Relaxed point defects in Bi3Al5O12 (Ia-3d)

Each is one defect in a periodic cell, named by the atoms that it adds and removes. Nearby atoms may have rearranged, and its site needn't be the most stable one. Unless it was free, the lattice is the bulk crystal's, which may come from another functional.

Pt in place of one Bi atom (Al20Bi11O48Pt, charge +1), loosely relaxed in r2SCAN:
80
Lattice="6.1343 6.1343 -6.1343 6.1343 6.1343 6.1343 6.1343 -6.1343 -6.1343" pbc="T T T"
O 12.009 0.393 -10.442
Al 10.803 -0.03 -9.159
Al 9.215 3.05 -9.212
Al 15.281 3.054 -9.186
O 13.516 2.609 -8.792
O 9.69 1.24 -8.608
Al 12.264 3.078 -7.665
O 8.656 3.486 -7.413
O 7.932 -0.403 -6.743
O 11.706 1.797 -6.562
O 6.721 -4.369 -6.543
O 12.825 4.339 -6.529
Al 9.204 -1.522 -6.182
Bi 9.252 1.524 -6.198
Al 9.28 4.552 -6.142
Bi 15.293 4.609 -6.149
Al 12.252 6.121 -6.119
O 10.515 -0.426 -5.7
O 6.662 1.776 -5.74
O 14.045 6.562 -5.568
O 8 5.637 -5.47
O 8.618 -2.593 -4.89
O 14.791 2.694 -4.853
O 9.817 3.45 -4.866
Al 6.03 3.027 -4.672
Bi 6.199 -2.967 -4.559
Bi 12.269 3.061 -4.58
O 6.573 -0.603 -4.332
O 12.633 0.575 -4.295
O 11.783 5.575 -4.315
O 9.521 7.445 -3.707
O 8.748 1.29 -3.634
O 7.365 3.679 -3.622
O 15.799 4.872 -3.586
O 4.872 2.468 -3.481
Pt 7.495 5.657 -3.477
O 13.529 8.606 -3.469
Bi 4.576 0.01 -3.059
Al 7.657 0.008 -3.054
Bi 10.727 -0.029 -3.066
Al 9.228 3.034 -3.073
Al 3.081 3.066 -3.057
Bi 13.764 6.099 -3.061
Al 10.591 6.17 -3.103
O 9.307 4.948 -2.663
O 4.858 -2.477 -2.646
O 10.989 2.579 -2.615
O 13.553 3.638 -2.624
O 8.787 -1.243 -2.479
O 2.651 1.26 -2.525
O 6.019 5.573 -1.908
O 6.541 0.583 -1.79
O 11.752 6.675 -1.828
Bi 6.152 2.997 -1.482
Al 12.286 3.065 -1.499
Bi 12.23 9.145 -1.541
O 8.589 2.646 -1.3
O 3.684 3.469 -1.263
O 9.773 8.779 -1.265
O 4.332 -0.405 -0.57
O 10.464 0.444 -0.549
O 11.724 4.345 -0.421
O 7.965 6.558 -0.362
Al 12.235 -0.003 -0.063
Al 9.18 1.556 -0.002
Al 12.246 6.119 -0.017
Al 6.211 6.164 -0.003
Al 9.224 7.686 0.036
Bi 3.062 1.561 0.08
Bi 9.122 4.655 0.062
O 5.554 1.819 0.421
O 6.714 4.316 0.431
O 11.68 10.464 0.374
O 10.479 6.549 0.605
O 9.748 2.624 1.286
Al 6.136 3.069 1.559
O 8.752 4.865 2.461
O 4.846 3.655 2.642
Al 7.659 6.145 3.063
O 6.555 5.563 4.336

Pt in place of one Bi atom (Al20Bi11O48Pt, charge +3), loosely relaxed in r2SCAN:
80
Lattice="6.1343 6.1343 -6.1343 6.1343 6.1343 6.1343 6.1343 -6.1343 -6.1343" pbc="T T T"
O 12.132 0.532 -10.391
Al 10.785 0.007 -9.273
Al 9.214 3.026 -9.213
O 9.648 1.245 -8.707
O 13.44 2.487 -8.69
Al 12.156 3.109 -7.614
O 8.642 3.417 -7.424
O 7.93 -0.471 -6.727
O 6.738 -4.349 -6.561
O 11.677 1.817 -6.5
O 12.82 4.345 -6.539
Bi 15.309 4.632 -6.162
Al 9.207 -1.583 -6.144
Al 12.233 0.011 -6.124
Bi 9.156 1.511 -6.128
Al 9.203 4.538 -6.136
Al 6.173 6.066 -6.123
Al 12.249 6.131 -6.134
O 6.747 1.73 -5.766
O 7.929 5.668 -5.802
O 10.482 -0.465 -5.572
O 14.062 6.553 -5.574
O 8.574 -2.655 -4.851
O 14.779 2.622 -4.868
Al 5.649 2.737 -4.903
O 9.678 3.441 -4.813
Bi 6.194 -2.997 -4.638
Bi 12.38 3.013 -4.621
O 12.725 0.559 -4.384
O 11.757 5.667 -4.356
O 6.533 -0.61 -4.348
O 15.807 4.861 -3.662
O 8.71 1.306 -3.618
O 9.287 7.309 -3.498
O 13.533 8.636 -3.528
O 4.855 2.43 -3.431
Al 9.178 -3.05 -3.069
Bi 10.735 -0.092 -3.143
Al 7.637 -0.005 -3.083
Bi 13.788 6.103 -3.074
Al 10.635 6.19 -3.104
Bi 4.593 -0.096 -2.996
Al 9.41 2.9 -3.026
Al 3.088 3.079 -3.037
O 8.114 4.728 -2.877
O 4.84 -2.464 -2.656
O 11.103 2.417 -2.654
Pt 7.476 6.604 -2.688
O 13.584 3.647 -2.634
O 8.76 -1.271 -2.521
O 9.583 4.764 -2.492
O 2.609 1.251 -2.444
O 6.538 0.573 -1.808
O 5.831 5.754 -1.84
O 11.781 6.663 -1.839
Bi 12.342 9.226 -1.641
Bi 6.147 2.989 -1.524
Al 12.32 3.052 -1.537
O 8.705 2.625 -1.278
O 3.745 3.495 -1.281
O 9.77 8.822 -1.304
O 7.983 6.604 -0.709
O 4.329 -0.46 -0.597
O 10.517 0.389 -0.449
O 11.666 4.309 -0.447
Bi 2.908 1.424 -0.083
Al 12.257 6.094 -0.052
Al 9.229 7.703 -0.057
Al 9.225 1.508 0.014
Bi 9.167 4.538 0.085
O 5.624 1.852 0.299
O 6.719 4.341 0.36
O 11.668 10.392 0.429
O 10.516 6.682 0.578
O 9.769 2.669 1.249
Al 6.146 3.066 1.48
O 8.757 4.844 2.472
O 4.844 3.562 2.587
Al 7.663 6.12 3.053
O 6.482 5.504 4.252

Pt in place of one Bi atom (Al20Bi11O48Pt, charge -1), relaxed in r2SCAN:
80
Lattice="6.1343 6.1343 -6.1343 6.1343 6.1343 6.1343 6.1343 -6.1343 -6.1343" pbc="T T T"
O 11.85 0.511 -10.469
Al 10.799 -0.034 -9.137
O 13.598 2.436 -8.735
O 9.658 1.264 -8.621
Al 12.279 3.034 -7.675
O 8.645 3.493 -7.381
O 7.955 -0.39 -6.712
O 6.66 -4.341 -6.589
O 11.696 1.786 -6.561
O 12.823 4.314 -6.558
Bi 9.217 1.547 -6.152
Al 9.213 -1.496 -6.125
Al 9.19 4.61 -6.099
Bi 15.333 4.612 -6.131
O 6.704 1.8 -5.739
O 10.476 -0.406 -5.518
O 7.872 5.669 -5.501
O 14.043 6.572 -5.55
O 8.675 -2.61 -4.858
O 14.765 2.674 -4.864
O 9.774 3.495 -4.85
Bi 6.114 -3.024 -4.674
Al 6.124 3.054 -4.616
Bi 12.252 3.086 -4.611
O 6.562 -0.566 -4.35
O 12.664 0.574 -4.291
O 11.812 5.555 -4.329
Pt 7.668 6.891 -3.822
O 8.806 1.226 -3.639
O 15.765 4.888 -3.624
O 9.621 7.404 -3.575
O 4.842 2.521 -3.498
O 7.388 3.49 -3.492
O 13.561 8.619 -3.504
Al 3.097 -3.055 -3.081
Bi 4.602 0.003 -3.07
Al 7.665 -0.014 -3.06
Bi 10.736 0.033 -3.098
Al 9.165 3.083 -3.058
Al 15.324 3.086 -3.08
Bi 13.802 6.168 -3.099
Al 10.67 6.072 -3.03
O 10.993 2.452 -2.658
O 13.516 3.647 -2.674
O 4.898 -2.497 -2.647
O 8.762 -1.291 -2.482
O 2.641 1.284 -2.499
O 9.661 4.787 -2.414
O 6.542 0.518 -1.802
O 11.838 6.693 -1.816
O 5.674 5.482 -1.718
Al 12.257 3.06 -1.569
Bi 6.174 3.216 -1.609
Bi 12.272 9.199 -1.544
O 8.608 2.626 -1.262
O 3.572 3.499 -1.264
O 9.804 8.807 -1.243
O 4.302 -0.417 -0.566
O 10.444 0.42 -0.535
O 11.764 4.332 -0.429
O 7.948 6.561 -0.421
Bi 9.161 4.677 -0.147
Al 6.104 0.016 -0.009
Al 12.225 -0.018 -0.027
Bi 3.089 1.609 -0.042
Al 9.189 1.555 0.025
Al 6.17 6.127 -0.014
Al 12.281 6.149 -0.016
Al 9.212 7.685 0.015
O 5.516 1.792 0.43
O 6.727 4.331 0.444
O 11.665 10.446 0.396
O 10.493 6.566 0.55
O 9.819 2.64 1.279
Al 6.146 3.045 1.513
O 4.89 3.606 2.648
O 8.795 4.874 2.551
Al 3.11 3.097 3.087
Al 7.672 6.13 3.083
O 6.575 5.552 4.361

Pt in place of one Bi atom (Al20Bi11O48Pt, charge -3), relaxed in r2SCAN:
80
Lattice="6.1343 6.1343 -6.1343 6.1343 6.1343 6.1343 6.1343 -6.1343 -6.1343" pbc="T T T"
O 11.749 0.712 -10.59
Al 10.774 0.095 -9.252
Al 15.279 3.028 -9.194
O 13.503 2.644 -8.778
O 9.56 1.303 -8.665
O 11.785 -0.045 -7.839
Al 12.259 3.085 -7.642
O 8.615 3.479 -7.37
O 7.95 -0.411 -6.724
O 6.729 -4.323 -6.563
O 12.846 4.341 -6.511
O 11.666 1.927 -6.419
Al 9.224 -1.533 -6.15
Al 12.291 0.081 -6.093
Bi 9.217 1.531 -6.137
Al 9.205 4.583 -6.106
Bi 15.353 4.623 -6.139
Al 12.269 6.124 -6.11
O 6.632 1.785 -5.785
O 7.949 5.727 -5.661
O 10.45 -0.385 -5.55
O 14.083 6.56 -5.551
O 8.638 -2.617 -4.877
O 9.96 3.486 -4.895
O 14.837 2.713 -4.844
Al 6.139 3.08 -4.635
Bi 12.258 3.139 -4.582
Bi 6.095 -3.192 -4.547
O 6.563 -0.51 -4.35
O 12.666 0.569 -4.288
O 11.826 5.551 -4.309
O 7.688 3.427 -3.893
O 8.849 1.202 -3.661
O 9.608 7.436 -3.689
O 15.772 4.922 -3.627
O 4.89 2.445 -3.538
O 13.513 8.675 -3.481
Bi 4.593 0 -3.104
Al 7.686 -0.027 -3.077
Bi 10.755 -0.038 -3.054
Al 9.296 3.035 -3.091
Al 10.632 6.143 -3.081
Al 3.107 3.092 -3.047
Bi 13.797 6.117 -3.041
Pt 6.883 4.992 -2.859
O 4.834 -2.522 -2.619
O 11.059 2.469 -2.628
O 13.602 3.686 -2.569
O 8.805 -1.271 -2.48
O 2.672 1.294 -2.54
O 9.705 4.785 -2.472
O 6.575 0.456 -1.789
O 11.798 6.712 -1.823
Bi 6.093 2.985 -1.505
Al 12.307 3.09 -1.511
Bi 12.248 9.18 -1.54
O 8.643 2.582 -1.33
O 3.742 3.551 -1.289
O 9.766 8.768 -1.257
O 10.457 0.432 -0.609
O 4.343 -0.43 -0.528
O 11.709 4.351 -0.437
O 7.931 6.604 -0.366
Bi 9.146 4.664 -0.247
Al 0.028 0.025 0.006
Al 9.208 1.55 -0.002
Al 12.25 6.115 -0.009
Al 9.214 7.692 0.05
Bi 3.069 1.46 0.192
O 6.594 4.328 0.387
O 11.679 10.48 0.384
O 5.57 1.733 0.541
O 10.46 6.529 0.558
O 9.723 2.687 1.247
Al 6.107 3.075 1.544
O 8.774 4.888 2.552
O 4.844 3.645 2.651
Al 9.168 3.101 3.044
Al 7.679 6.162 3.09
O 6.557 5.58 4.337

Pt in place of one Bi atom (Al20Bi11O48Pt, charge -2, atomic moments summing to 1 μB), loosely relaxed in r2SCAN:
80
Lattice="6.1343 6.1343 -6.1343 6.1343 6.1343 6.1343 6.1343 -6.1343 -6.1343" pbc="T T T"
O 11.82 0.453 -10.523
Al 10.799 -0.051 -9.172
O 13.604 2.717 -8.67
O 9.665 1.244 -8.649
Al 12.262 3.117 -7.636
O 8.668 3.433 -7.433
O 7.961 -0.4 -6.707
O 6.673 -4.352 -6.606
O 11.701 1.81 -6.57
O 12.801 4.368 -6.497
Al 9.208 4.573 -6.182
Al 9.22 -1.523 -6.142
Al 6.155 -0.001 -6.126
Bi 9.22 1.529 -6.15
Bi 15.345 4.62 -6.115
O 7.865 5.606 -5.781
O 6.709 1.802 -5.732
O 10.48 -0.415 -5.554
O 14.053 6.58 -5.537
O 14.761 2.67 -4.865
O 9.77 3.506 -4.874
O 8.664 -2.594 -4.847
Bi 6.213 -3.098 -4.59
Al 6.125 3.058 -4.613
Bi 12.249 3.083 -4.595
O 6.578 -0.55 -4.327
O 12.675 0.592 -4.333
O 11.808 5.585 -4.306
O 8.796 1.271 -3.656
Pt 7.671 6.815 -3.746
O 15.753 4.864 -3.63
O 4.84 2.514 -3.501
O 7.38 3.52 -3.493
O 9.653 7.46 -3.516
O 13.55 8.608 -3.511
Bi 4.599 -0.007 -3.059
Al 7.681 0.022 -3.054
Bi 10.734 0.041 -3.106
Al 9.157 3.109 -3.069
Al 15.315 3.063 -3.063
Bi 13.805 6.167 -3.093
Al 9.235 -3.006 -3.024
Al 10.671 6.108 -3.012
O 13.509 3.643 -2.664
O 4.881 -2.487 -2.644
O 10.991 2.491 -2.648
O 8.83 -1.21 -2.471
O 2.624 1.264 -2.512
O 9.665 4.806 -2.42
O 6.55 0.535 -1.796
O 11.852 6.7 -1.792
O 5.671 5.489 -1.737
Bi 6.149 3.217 -1.6
Al 12.25 3.079 -1.539
Bi 12.26 9.184 -1.547
O 8.612 2.635 -1.266
O 3.575 3.475 -1.27
O 9.829 8.825 -1.219
O 4.321 -0.419 -0.575
O 10.445 0.422 -0.569
O 11.763 4.341 -0.404
O 7.957 6.563 -0.449
Bi 9.188 4.673 -0.145
Al 6.103 0.041 0.009
Bi 2.99 1.522 0.031
Al 9.194 1.554 0.013
Al 6.18 6.139 -0.038
Al 9.212 7.683 0.014
O 5.541 1.803 0.431
O 6.724 4.337 0.437
O 11.64 10.424 0.381
O 10.497 6.572 0.559
O 9.794 2.639 1.268
Al 6.141 3.057 1.514
O 8.787 4.866 2.534
O 4.89 3.641 2.647
Al 9.233 3.063 3.029
Al 7.659 6.125 3.048
O 6.507 5.542 4.279
Al 6.101 6.093 6.076

Pt in place of one Bi atom (Al20Bi11O48Pt, atomic moments summing to 0.9 μB), loosely relaxed in r2SCAN:
80
Lattice="6.1343 6.1343 -6.1343 6.1343 6.1343 6.1343 6.1343 -6.1343 -6.1343" pbc="T T T"
O 11.943 0.446 -10.446
Al 10.771 -0.021 -9.158
Al 15.307 3.061 -9.191
O 13.534 2.638 -8.795
O 9.658 1.248 -8.604
Al 12.274 3.082 -7.668
O 8.642 3.491 -7.404
O 7.927 -0.414 -6.745
O 11.703 1.807 -6.564
O 6.707 -4.357 -6.54
O 12.824 4.345 -6.531
Al 9.205 -1.522 -6.185
Bi 9.237 1.514 -6.181
Al 9.247 4.574 -6.132
Bi 15.308 4.608 -6.139
Al 12.257 6.129 -6.126
O 6.66 1.759 -5.77
O 10.509 -0.422 -5.691
O 14.051 6.552 -5.563
O 7.982 5.671 -5.462
O 8.625 -2.585 -4.886
O 14.786 2.697 -4.858
O 9.813 3.454 -4.879
Al 6.072 2.998 -4.654
Bi 6.197 -2.995 -4.553
Bi 12.252 3.069 -4.581
O 6.569 -0.594 -4.332
O 12.637 0.575 -4.298
O 11.785 5.56 -4.318
O 8.806 1.235 -3.655
O 9.655 7.514 -3.733
O 7.393 3.468 -3.581
O 15.781 4.87 -3.595
O 4.855 2.467 -3.492
Pt 7.432 5.708 -3.451
O 13.524 8.609 -3.478
Bi 4.565 0.011 -3.072
Al 7.673 -0.005 -3.064
Bi 10.732 -0.034 -3.065
Al 9.186 3.039 -3.088
Al 3.071 3.059 -3.052
Bi 13.748 6.107 -3.05
Al 10.582 6.165 -3.103
O 4.854 -2.491 -2.639
O 10.974 2.594 -2.62
O 13.539 3.638 -2.627
O 9.302 4.957 -2.647
O 8.804 -1.245 -2.47
O 2.649 1.258 -2.537
O 5.959 5.593 -1.889
O 6.552 0.58 -1.805
O 11.756 6.652 -1.825
Bi 6.177 3.011 -1.533
Al 12.273 3.066 -1.5
Bi 12.236 9.167 -1.547
O 8.602 2.63 -1.287
O 3.671 3.477 -1.271
O 9.785 8.779 -1.26
O 4.33 -0.41 -0.564
O 10.47 0.436 -0.534
O 11.71 4.339 -0.415
O 7.959 6.566 -0.371
Al 12.254 -0.002 -0.043
Al 9.186 1.548 0.01
Bi 9.116 4.666 0.023
Al 12.243 6.108 -0.019
Al 6.202 6.165 -0.011
Al 9.22 7.685 0.036
Bi 3.104 1.553 0.129
O 5.574 1.813 0.409
O 6.724 4.324 0.417
O 11.704 10.448 0.395
O 10.477 6.551 0.605
O 9.749 2.629 1.287
Al 6.139 3.075 1.539
O 8.755 4.863 2.467
O 4.872 3.7 2.632
Al 9.206 3.057 3.056
Al 7.659 6.141 3.063
O 6.578 5.559 4.354

Pt in place of one Bi atom (Al20Bi11O48Pt, charge +2, atomic moments summing to 0.9 μB), loosely relaxed in r2SCAN:
80
Lattice="6.1343 6.1343 -6.1343 6.1343 6.1343 6.1343 6.1343 -6.1343 -6.1343" pbc="T T T"
O 11.834 0.588 -10.568
Al 10.802 0.007 -9.261
O 13.447 2.457 -8.758
O 9.648 1.246 -8.662
Al 12.196 3.082 -7.642
O 8.637 3.43 -7.417
O 7.978 -0.475 -6.729
O 6.714 -4.348 -6.582
O 12.807 4.343 -6.564
O 11.71 1.821 -6.506
Al 6.199 -0.036 -6.184
Bi 15.306 4.598 -6.194
Al 9.238 -1.587 -6.132
Al 12.279 0.025 -6.128
Bi 9.179 1.502 -6.132
Al 9.174 4.543 -6.113
O 6.863 1.748 -5.786
O 7.871 5.647 -5.756
O 10.519 -0.474 -5.603
O 14.064 6.563 -5.573
Al 5.462 2.467 -5
O 8.587 -2.677 -4.876
O 14.769 2.67 -4.844
O 9.726 3.458 -4.812
Bi 6.114 -3.123 -4.646
Bi 12.349 3.039 -4.622
O 6.511 -0.549 -4.352
O 11.797 5.651 -4.366
O 12.683 0.573 -4.332
O 8.716 1.334 -3.58
O 15.794 4.86 -3.601
O 9.392 7.314 -3.559
O 13.546 8.635 -3.536
O 4.853 2.43 -3.383
Al 9.171 -3.042 -3.099
Bi 10.734 -0.061 -3.104
Al 7.629 0.015 -3.094
Bi 13.841 6.089 -3.078
Al 10.709 6.2 -3.1
Al 15.338 9.155 -3.071
Al 9.402 2.944 -3.019
Al 3.079 3.078 -3.026
Bi 4.593 -0.118 -2.938
O 8.262 4.701 -2.901
Pt 7.62 6.571 -2.75
O 4.836 -2.487 -2.649
O 8.736 -1.267 -2.555
O 11.095 2.428 -2.646
O 13.583 3.658 -2.617
O 2.601 1.249 -2.438
O 9.725 4.774 -2.431
O 5.894 5.742 -1.878
O 6.527 0.568 -1.803
O 11.827 6.674 -1.823
Bi 6.078 3.034 -1.554
Bi 12.371 9.229 -1.619
Al 12.309 3.083 -1.533
O 3.757 3.472 -1.263
O 9.658 8.821 -1.332
O 8.715 2.669 -1.248
O 4.308 -0.462 -0.585
O 10.468 0.37 -0.611
O 7.959 6.566 -0.473
O 11.684 4.341 -0.434
Al 6.125 0.009 0.001
Bi 2.881 1.43 -0.049
Al 9.224 1.493 -0.005
Al 9.163 7.739 -0.038
Al 12.239 12.185 0.013
Bi 9.091 4.52 0.084
O 5.601 1.854 0.294
O 6.756 4.327 0.383
O 11.532 10.246 0.402
O 10.656 7.036 0.591
O 9.757 2.647 1.25
Al 6.141 3.053 1.485
O 8.75 4.846 2.486
O 4.849 3.561 2.593
Al 7.65 6.125 3.066
O 6.485 5.49 4.279
